Relaxed structures from a DFT study of gaseous GaCl(OEt); name: chloro(ethoxo)gallium

They can include metastable forms and fragments. An ion may have rearranged or come apart. Learned potentials proposed many of the starting structures.

The neutral form of GaCl(OEt) (2 C, 1 Cl, 1 Ga, 5 H and 1 O atoms, doublet), relaxed in ωB97X-D3(BJ):
10
pbc="F F F"
Ga 0.325 -1.35 1.772
Cl 0.011 -1.313 3.908
C -0.683 0.165 -1.115
C 0.602 0.5 -0.378
O 0.495 0.265 1.016
H -0.601 0.424 -2.174
H -1.522 0.717 -0.685
H -0.903 -0.906 -1.045
H 1.441 -0.064 -0.805
H 0.835 1.563 -0.494

The cation of GaCl(OEt) (2 C, 1 Cl, 1 Ga, 5 H and 1 O atoms, charge +1, singlet), relaxed in ωB97X-D3(BJ):
10
pbc="F F F"
Ga 0.566 1.649 0.817
Cl -0.226 3.299 1.684
C -0.81 -0.542 -0.25
C 0.675 -0.778 -0.416
O 1.429 0.348 0.131
H -1.414 -1.361 -0.647
H -1.124 0.361 -0.798
H -1.073 -0.459 0.818
H 1.013 -1.662 0.125
H 0.963 -0.856 -1.464

The anion of GaCl(OEt) (2 C, 1 Cl, 1 Ga, 5 H and 1 O atoms, charge -1, singlet), relaxed in ωB97X-D3(BJ):
10
pbc="F F F"
Ga -0.134 -1.356 -2.3
Cl -2.051 -1.834 -0.879
C 0.523 0.072 1.054
C 0.001 0.746 -0.213
O 0.509 0.149 -1.367
H 0.157 0.581 1.954
H 0.183 -0.966 1.08
H 1.618 0.084 1.063
H 0.293 1.811 -0.198
H -1.098 0.711 -0.193
